Relaxed crystal structures

Tl2NiMnO6 (R-3), relaxed in r2SCAN+U:
{"group": "R-3", "cell": {"a": 5.387, "c": 13.234}, "sites": [["Tl", "6c", 0, 0, 0.2548], ["Ni", "3a", 0, 0, 0], ["Mn", "3b", 0, 0, 0.5], ["O", "18f", 0.593, 0.9831, 0.249]]}

PbNiO3 (R-3), relaxed in r2SCAN+U:
{"group": "R-3", "cell": {"a": 5.408, "c": 14.224}, "sites": [["Ni", "6c", 0, 0, 0.3497], ["Pb", "6c", 0, 0, 0.1376], ["O", "18f", 0.2887, 0.9855, 0.2527]]}
